Trigonal Ni3PdAu4Bi8 from first principles

Ni3PdAu4Bi8 was built from NiPtBi2 (P-3m1; itself a constructed crystal) by replacing 25% of the Ni by Pd in an ordered pattern, then replacing Pt by Au.

Method
We optimised the atoms and lattice with plane-wave r2SCAN in VASP, keeping the symmetry. For comparison we relaxed it with PBEsol (VASP) and the machine-learned potential PET-OMat-S.

Computing times, on virtual CPUs of a shared Intel Xeon server
Method | k-points | One run
r2SCAN (VASP) | 6×4×4 | not given
r2SCAN (GPAW) | 6×4×4 | 37 min on 8 CPUs
PBEsol (VASP) | 6×4×4 | not given
PET-OMat-S | n/a | under 1 s on 1 CPU
One run is the wall time to compute the 16-atom cell from scratch, at fixed geometry with those k-points, plus any analysis of its bands, orbitals and charges, which differs between methods.

The properties listed below are for a state with no moment on Ni. The density of states is a broadened average over interpolated bands, and can be 20% or more from the value at the Fermi level itself.

Structure
The crystal is trigonal, P-3m1 (No. 164), with a = 8.774 Å, c = 5.511 Å. Its sites are Pd 1a (0, 0, 0); Ni 3e (0, 1/2, 0); Au 1b (0, 0, 1/2), 3f (0, 1/2, 1/2); Bi 6i (0.1711, 0.3422, 0.215), 2d (2/3, 1/3, 0.209).

Stability
At 0 K, PET-OMat-S finds no imaginary vibration in a supercell of 32 atoms.

Properties
Method | Formation energy (eV/atom) | Volume per atom (Å³) | Bulk modulus (GPa) | Density of states within 0.4 eV of E_F (states/eV per atom)
r2SCAN | −0.055 | 22.96 | n/a | 0.46
PBEsol | −0.101 | 22.38 | n/a | 0.48
PET-OMat-S | −0.089 | 23.56 | 76 | n/a

It has no band gap in r2SCAN, and the states at the Fermi level are mainly Ni d and Bi p.